Relaxed structures from a DFT study of the reaction O-H* + SiCl4 → O-SiCl3* + HCl (first ligand exchange) on amorphous InGaZnO4 with 6.9 OH per nm²

They can include metastable forms, forms that only their symmetry keeps from distorting, and reference structures, such as a clean host or a free molecule. Many lattices were held, and may come from another functional. Learned potentials proposed many of the starting structures, and made any amorphous part.

A slab (3 Cl, 12 Ga, 13 H, 12 In, 55 O, 1 Si and 12 Zn atoms), relaxed in r2SCAN+rVV10 with the first 49 atoms held:
108
Lattice="10.829 0 0 0.3179 10.7511 0 0 0 27.5" pbc="T T F"
H 6.159 1.301 6.038
H 9.985 6.903 6
O 6.706 1.677 6.732
H 1.831 8.44 6.737
O 10.09 6.826 6.95
O 8.868 9.608 7.05
H 6.772 5.285 7.134
O 2.513 8.651 7.381
H 3.297 10.146 7.561
Zn 3.717 7.121 7.902
Zn 6.086 3.032 8.03
O 6.423 4.947 7.963
O 2.601 5.678 8.016
In 7.698 0.346 8.124
Zn 0.766 6.134 8.088
Ga 9.493 8.29 8.071
O 3.888 10.652 8.162
O 5.386 7.717 8.442
O 4.489 2.702 9.114
O 0.259 7.92 9.051
O 1.716 3.176 9.243
Zn 1.709 9.127 9.236
Ga 4.83 9.322 9.173
O 7.258 2.042 9.269
In 2.622 1.39 9.402
H 9.552 5.044 9.396
O 10.501 5.272 9.447
O 6.345 10.305 9.376
O 8.415 7.617 9.45
In 3.377 4.463 9.578
In 6.727 6.307 9.645
O 9.246 10.389 9.787
O 0.994 0.127 9.881
O 3.435 8.629 10.243
In 5.629 1.426 10.6
O 8.09 4.944 10.619
O 4.987 5.459 10.582
Ga 10.218 0.599 10.681
O 9.913 2.411 10.734
Zn 8.079 2.971 10.749
In 10.23 7.105 10.838
In 7.68 9.351 10.783
In 0.573 3.853 10.89
O 3.678 0.929 11.12
O 2.184 5.177 11.183
Zn 4.381 7.154 11.381
O 6.287 7.765 11.385
O 6.467 2.804 11.964
Zn 2.419 8.977 11.968
O 0.557 8.511 11.891
O 6.577 0.069 11.979
O 1.543 2.362 12.123
O 10.402 5.534 12.217
Zn 5.662 4.57 12.3
Ga 8.678 4.97 12.447
O 9.963 0.345 12.533
O 8.757 8.311 12.485
Ga 2.902 1.193 12.877
O 3.31 7.319 12.91
Ga 7.094 7.528 13.069
Ga 10.277 9.339 13.118
O 8.905 3.287 13.216
O 7.173 5.703 13.226
In 2.307 5.425 13.287
O 3.046 10.103 13.333
In 10.76 2.179 13.46
In 6.571 1.28 13.596
O 4.265 4.604 13.679
O 4.468 1.645 13.887
O 6.007 8.445 14.225
Zn 4.091 8.618 14.169
O 1.642 1.338 14.466
O 0.976 4.073 14.534
Ga 4.741 3.233 14.789
O 1.323 6.615 14.823
O 10.794 9.606 14.874
O 7.503 0.016 14.999
O 6.617 2.945 15.031
Ga 8.419 3.383 15.038
Zn 1.88 10.296 15.208
H 1.857 7.298 15.286
O 9.762 2.137 15.482
O 9.132 4.991 15.532
Ga 7.014 9.222 15.558
Zn 9.246 0.333 15.79
Ga 0.226 5.375 15.758
O 8.322 7.975 15.806
O 2.906 8.689 15.754
In 1.496 2.561 16.117
O 3.627 3.153 16.298
Zn 10.273 8.455 16.361
H 3.371 8.806 16.592
Ga 8.522 6.346 16.666
H 3.758 3.855 16.947
O 5.813 9.491 16.932
O 1.418 0.668 17.024
O 10.358 6.678 17.013
O 0.981 4.291 17.199
O 10.036 10.117 17.424
H 0.641 0.414 17.547
O 7.237 5.715 17.743
H 0.508 4.348 18.035
H 9.396 10.063 18.142
Cl 6.473 1.291 18.243
H 6.859 6.409 18.293
Si 6.029 10.155 18.351
Cl 7.389 9.048 19.445
Cl 4.285 10.193 19.377

A slab (3 Cl, 12 Ga, 13 H, 12 In, 55 O, 1 Si and 12 Zn atoms), relaxed in r2SCAN+rVV10 with the first 49 atoms held:
108
Lattice="10.829 0 0 0.3179 10.7511 0 0 0 27.5" pbc="T T F"
H 6.159 1.301 6.038
H 9.985 6.903 6
O 6.706 1.677 6.732
H 1.831 8.44 6.737
O 10.09 6.826 6.95
O 8.868 9.608 7.05
H 6.772 5.285 7.134
O 2.513 8.651 7.381
H 3.297 10.146 7.561
Zn 3.717 7.121 7.902
Zn 6.086 3.032 8.03
O 6.423 4.947 7.963
O 2.601 5.678 8.016
In 7.698 0.346 8.124
Zn 0.766 6.134 8.088
Ga 9.493 8.29 8.071
O 3.888 10.652 8.162
O 5.386 7.717 8.442
O 4.489 2.702 9.114
O 0.259 7.92 9.051
O 1.716 3.176 9.243
Zn 1.709 9.127 9.236
Ga 4.83 9.322 9.173
O 7.258 2.042 9.269
In 2.622 1.39 9.402
H 9.552 5.044 9.396
O 10.501 5.272 9.447
O 6.345 10.305 9.376
O 8.415 7.617 9.45
In 3.377 4.463 9.578
In 6.727 6.307 9.645
O 9.246 10.389 9.787
O 0.994 0.127 9.881
O 3.435 8.629 10.243
In 5.629 1.426 10.6
O 8.09 4.944 10.619
O 4.987 5.459 10.582
Ga 10.218 0.599 10.681
O 9.913 2.411 10.734
Zn 8.079 2.971 10.749
In 10.23 7.105 10.838
In 7.68 9.351 10.783
In 0.573 3.853 10.89
O 3.678 0.929 11.12
O 2.184 5.177 11.183
Zn 4.381 7.154 11.381
O 6.287 7.765 11.385
O 6.467 2.804 11.964
Zn 2.419 8.977 11.968
O 0.557 8.511 11.89
O 6.578 0.069 11.979
O 1.543 2.362 12.123
O 10.402 5.534 12.216
Zn 5.661 4.57 12.3
Ga 8.678 4.97 12.447
O 9.962 0.345 12.533
O 8.757 8.31 12.485
Ga 2.901 1.193 12.877
O 3.309 7.319 12.91
Ga 7.094 7.527 13.068
Ga 10.277 9.339 13.117
O 8.904 3.288 13.217
O 7.173 5.702 13.225
In 2.305 5.426 13.288
O 3.047 10.103 13.333
In 10.758 2.18 13.459
In 6.57 1.28 13.597
O 4.263 4.605 13.678
O 4.467 1.646 13.887
O 6.006 8.444 14.223
Zn 4.09 8.617 14.17
O 1.64 1.338 14.465
O 0.974 4.074 14.536
Ga 4.74 3.234 14.789
O 1.322 6.615 14.825
O 10.791 9.607 14.874
O 7.498 0.017 15.003
O 6.616 2.947 15.03
Ga 8.418 3.386 15.039
Zn 1.879 10.296 15.207
H 1.856 7.299 15.287
O 9.761 2.138 15.482
O 9.131 4.993 15.538
Ga 7.011 9.22 15.558
Zn 9.244 0.334 15.789
Ga 0.227 5.376 15.763
O 8.319 7.976 15.813
O 2.903 8.688 15.753
In 1.492 2.561 16.117
O 3.623 3.154 16.296
Zn 10.272 8.457 16.362
H 3.368 8.805 16.591
Ga 8.523 6.347 16.674
H 3.755 3.854 16.947
O 5.799 9.479 16.924
O 1.415 0.668 17.022
O 10.359 6.681 17.016
O 0.98 4.29 17.202
O 10.032 10.119 17.424
H 0.639 0.414 17.548
O 7.243 5.713 17.755
H 0.507 4.347 18.038
H 9.388 10.062 18.139
Cl 6.386 1.305 18.231
H 6.864 6.407 18.305
Si 5.993 10.151 18.344
Cl 7.377 9.082 19.445
Cl 4.244 10.141 19.363

A slab (3 Cl, 12 Ga, 13 H, 12 In, 55 O, 1 Si and 12 Zn atoms), relaxed in r2SCAN+rVV10 with the first 49 atoms held:
108
Lattice="10.829 0 0 0.3179 10.7511 0 0 0 27.5" pbc="T T F"
H 6.159 1.301 6.038
H 9.985 6.903 6
O 6.706 1.677 6.732
H 1.831 8.44 6.737
O 10.09 6.826 6.95
O 8.868 9.608 7.05
H 6.772 5.285 7.134
O 2.513 8.651 7.381
H 3.297 10.146 7.561
Zn 3.717 7.121 7.902
Zn 6.086 3.032 8.03
O 6.423 4.947 7.963
O 2.601 5.678 8.016
In 7.698 0.346 8.124
Zn 0.766 6.134 8.088
Ga 9.493 8.29 8.071
O 3.888 10.652 8.162
O 5.386 7.717 8.442
O 4.489 2.702 9.114
O 0.259 7.92 9.051
O 1.716 3.176 9.243
Zn 1.709 9.127 9.236
Ga 4.83 9.322 9.173
O 7.258 2.042 9.269
In 2.622 1.39 9.402
H 9.552 5.044 9.396
O 10.501 5.272 9.447
O 6.345 10.305 9.376
O 8.415 7.617 9.45
In 3.377 4.463 9.578
In 6.727 6.307 9.645
O 9.246 10.389 9.787
O 0.994 0.127 9.881
O 3.435 8.629 10.243
In 5.629 1.426 10.6
O 8.09 4.944 10.619
O 4.987 5.459 10.582
Ga 10.218 0.599 10.681
O 9.913 2.411 10.734
Zn 8.079 2.971 10.749
In 10.23 7.105 10.838
In 7.68 9.351 10.783
In 0.573 3.853 10.89
O 3.678 0.929 11.12
O 2.184 5.177 11.183
Zn 4.381 7.154 11.381
O 6.287 7.765 11.385
O 6.467 2.804 11.964
Zn 2.419 8.977 11.968
O 0.572 8.505 11.878
O 6.583 0.076 11.973
O 1.542 2.365 12.133
O 10.405 5.536 12.225
Zn 5.667 4.578 12.294
Ga 8.674 4.977 12.444
O 8.782 8.315 12.42
O 9.956 0.351 12.527
Ga 2.888 1.196 12.87
O 3.286 7.319 12.904
Ga 7.137 7.552 13.117
Ga 10.278 9.342 13.071
O 8.901 3.284 13.193
O 7.171 5.711 13.223
In 2.28 5.444 13.285
O 3.025 10.111 13.338
In 10.75 2.181 13.453
In 6.515 1.245 13.607
O 4.248 4.62 13.665
O 4.429 1.657 13.902
Zn 4.09 8.61 14.149
O 5.984 8.537 14.161
O 1.612 1.336 14.484
O 0.965 4.085 14.54
Ga 4.729 3.259 14.777
O 10.812 9.631 14.831
O 1.279 6.63 14.856
O 6.587 2.923 15.028
Ga 8.386 3.329 15.003
O 7.445 0.027 15.05
Zn 1.921 10.286 15.2
H 1.855 7.27 15.33
O 8.334 7.856 15.287
O 9.746 2.11 15.451
O 9.101 4.911 15.539
Ga 7.028 9.174 15.56
Zn 9.253 0.315 15.716
Ga 0.171 5.354 15.769
O 2.935 8.683 15.763
In 1.519 2.593 16.103
Zn 10.236 8.334 16.087
O 3.631 3.21 16.308
Ga 8.39 6.37 16.44
H 3.462 8.768 16.569
H 3.739 3.965 16.9
O 1.321 0.695 16.984
O 10.208 6.678 16.951
O 5.999 8.964 17.049
O 0.935 4.289 17.215
O 9.547 9.859 17.285
O 6.926 6.095 17.424
H 6.454 6.943 17.494
H 6.311 9.473 17.805
H 1.452 0.476 17.912
H 0.413 4.281 18.024
Si 9.645 10.251 18.819
Cl 9.181 1.528 19.037
Cl 0.578 9.644 19.657
Cl 8.133 9.393 19.883

A slab (3 Cl, 12 Ga, 13 H, 12 In, 55 O, 1 Si and 12 Zn atoms), relaxed in r2SCAN+rVV10 with the first 49 atoms held:
108
Lattice="10.829 0 0 0.3179 10.7511 0 0 0 27.5" pbc="T T F"
H 6.159 1.301 6.038
H 9.985 6.903 6
O 6.706 1.677 6.732
H 1.832 8.44 6.737
O 10.09 6.826 6.95
O 8.868 9.608 7.05
H 6.772 5.285 7.134
O 2.513 8.651 7.381
H 3.297 10.146 7.561
Zn 3.717 7.121 7.902
Zn 6.086 3.032 8.03
O 6.423 4.947 7.963
O 2.601 5.678 8.016
In 7.698 0.346 8.124
Zn 0.766 6.134 8.088
Ga 9.493 8.29 8.071
O 3.888 10.652 8.162
O 5.386 7.717 8.442
O 4.489 2.702 9.114
O 0.259 7.92 9.051
O 1.716 3.176 9.243
Zn 1.709 9.127 9.236
Ga 4.83 9.322 9.173
O 7.258 2.042 9.269
In 2.622 1.39 9.402
H 9.552 5.044 9.396
O 10.501 5.272 9.447
O 8.415 7.617 9.45
O 6.345 10.305 9.376
In 3.377 4.463 9.578
In 6.727 6.307 9.645
O 9.246 10.39 9.787
O 0.994 0.127 9.881
O 3.435 8.628 10.243
In 5.629 1.426 10.6
O 8.09 4.944 10.619
O 4.987 5.459 10.582
Ga 10.218 0.599 10.681
O 9.913 2.411 10.734
Zn 8.079 2.971 10.749
In 10.23 7.105 10.838
In 7.68 9.351 10.783
In 0.573 3.853 10.89
O 3.678 0.929 11.12
O 2.184 5.177 11.183
Zn 4.381 7.154 11.381
O 6.286 7.765 11.385
O 6.467 2.804 11.964
Zn 2.419 8.978 11.968
O 0.557 8.513 11.887
O 6.589 0.074 11.977
O 1.539 2.363 12.125
O 10.403 5.537 12.217
Zn 5.661 4.567 12.299
Ga 8.676 4.978 12.442
O 9.953 0.347 12.533
O 8.759 8.304 12.487
Ga 2.895 1.191 12.875
O 3.312 7.32 12.91
Ga 7.088 7.534 13.071
Ga 10.276 9.339 13.111
O 8.904 3.303 13.223
O 7.174 5.706 13.23
In 2.305 5.43 13.283
O 3.05 10.103 13.328
In 10.752 2.183 13.46
In 6.554 1.265 13.608
O 4.248 4.587 13.659
O 4.461 1.645 13.879
O 6.018 8.448 14.222
Zn 4.099 8.618 14.178
O 1.62 1.323 14.464
O 0.963 4.066 14.537
Ga 4.721 3.233 14.79
O 1.336 6.608 14.827
O 10.773 9.604 14.873
O 6.603 2.95 15.047
Ga 8.408 3.389 15.036
O 7.45 0.015 15.05
Zn 1.888 10.285 15.212
H 1.875 7.288 15.294
O 9.743 2.136 15.481
O 9.115 4.996 15.572
Ga 6.904 9.242 15.649
O 2.894 8.68 15.748
Zn 9.22 0.325 15.756
Ga 0.243 5.371 15.762
O 8.243 8.015 15.975
In 1.478 2.542 16.12
O 3.606 3.066 16.287
Zn 10.264 8.482 16.377
Cl 4.943 6.101 16.528
H 3.449 8.818 16.531
Ga 8.575 6.37 16.702
O 5.577 9.505 16.867
O 1.409 0.658 17.036
H 3.783 3.705 16.991
O 10.394 6.699 17.006
O 0.969 4.278 17.2
H 5.523 10.422 17.158
O 10.027 10.149 17.428
H 0.619 0.402 17.54
O 7.507 5.773 18.044
H 0.526 4.352 18.051
H 9.374 10.095 18.133
Si 5.947 5.791 18.296
Cl 5.331 3.971 18.998
Cl 5.36 7.195 19.626

A slab (3 Cl, 12 Ga, 13 H, 12 In, 55 O, 1 Si and 12 Zn atoms), relaxed in r2SCAN+rVV10 with the first 49 atoms held:
108
Lattice="10.829 0 0 0.3179 10.7511 0 0 0 27.5" pbc="T T F"
H 6.159 1.301 6.038
H 9.985 6.903 6
O 6.706 1.677 6.732
H 1.831 8.44 6.737
O 10.09 6.826 6.95
O 8.868 9.608 7.05
H 6.772 5.285 7.134
O 2.513 8.651 7.381
H 3.297 10.146 7.561
Zn 3.717 7.121 7.902
Zn 6.086 3.032 8.03
O 6.423 4.947 7.963
O 2.601 5.678 8.016
In 7.698 0.346 8.124
Zn 0.766 6.134 8.088
Ga 9.493 8.29 8.071
O 3.888 10.652 8.162
O 5.386 7.717 8.442
O 4.489 2.702 9.114
O 0.259 7.92 9.051
O 1.716 3.176 9.243
Zn 1.709 9.127 9.236
Ga 4.83 9.322 9.173
O 7.258 2.042 9.269
In 2.622 1.39 9.402
H 9.552 5.044 9.396
O 10.501 5.272 9.447
O 6.345 10.305 9.376
O 8.415 7.617 9.45
In 3.377 4.463 9.578
In 6.727 6.307 9.645
O 9.246 10.389 9.787
O 0.994 0.127 9.881
O 3.435 8.629 10.243
In 5.629 1.426 10.6
O 8.09 4.944 10.619
O 4.987 5.459 10.582
Ga 10.218 0.599 10.681
O 9.913 2.411 10.734
Zn 8.079 2.971 10.749
In 10.23 7.105 10.838
In 7.68 9.351 10.783
In 0.573 3.853 10.89
O 3.678 0.929 11.12
O 2.184 5.177 11.183
Zn 4.381 7.154 11.381
O 6.287 7.765 11.385
O 6.467 2.804 11.964
Zn 2.419 8.977 11.968
O 0.556 8.513 11.889
O 6.585 0.071 11.979
O 1.541 2.36 12.125
O 10.403 5.534 12.216
Zn 5.655 4.567 12.302
Ga 8.678 4.971 12.447
O 9.961 0.345 12.534
O 8.755 8.31 12.493
Ga 2.905 1.193 12.877
O 3.312 7.32 12.911
Ga 7.09 7.526 13.066
Ga 10.28 9.339 13.12
O 8.906 3.289 13.215
O 7.168 5.701 13.222
In 2.301 5.432 13.286
O 3.049 10.102 13.334
In 10.762 2.179 13.467
In 6.583 1.283 13.595
O 4.252 4.596 13.681
O 4.481 1.643 13.868
O 6.011 8.438 14.231
Zn 4.092 8.616 14.174
O 1.641 1.337 14.469
O 1.006 4.074 14.545
Ga 4.745 3.233 14.785
O 1.292 6.629 14.798
O 10.788 9.607 14.879
O 7.491 0.023 15.023
O 6.62 2.944 15.034
Ga 8.422 3.396 15.038
Zn 1.882 10.299 15.209
H 1.834 7.303 15.267
O 9.754 2.14 15.475
O 9.135 5.015 15.508
Ga 6.999 9.228 15.572
O 2.886 8.678 15.744
Zn 9.25 0.336 15.787
Ga 0.228 5.378 15.759
O 8.3 7.998 15.899
In 1.54 2.577 16.118
O 3.667 3.149 16.322
Zn 10.273 8.465 16.38
H 3.338 8.769 16.592
Ga 8.536 6.341 16.689
O 5.738 9.519 16.892
O 1.478 0.684 17.033
H 4.124 2.686 17.039
O 10.369 6.685 17.016
O 0.914 4.263 17.191
O 10.058 10.14 17.431
H 0.708 0.438 17.57
O 7.312 5.625 17.783
H 0.475 4.332 18.044
H 9.407 10.084 18.141
Cl 5.951 1.429 18.243
H 6.828 6.285 18.287
Si 5.824 10.18 18.322
Cl 4.074 9.941 19.312
Cl 7.319 9.312 19.439
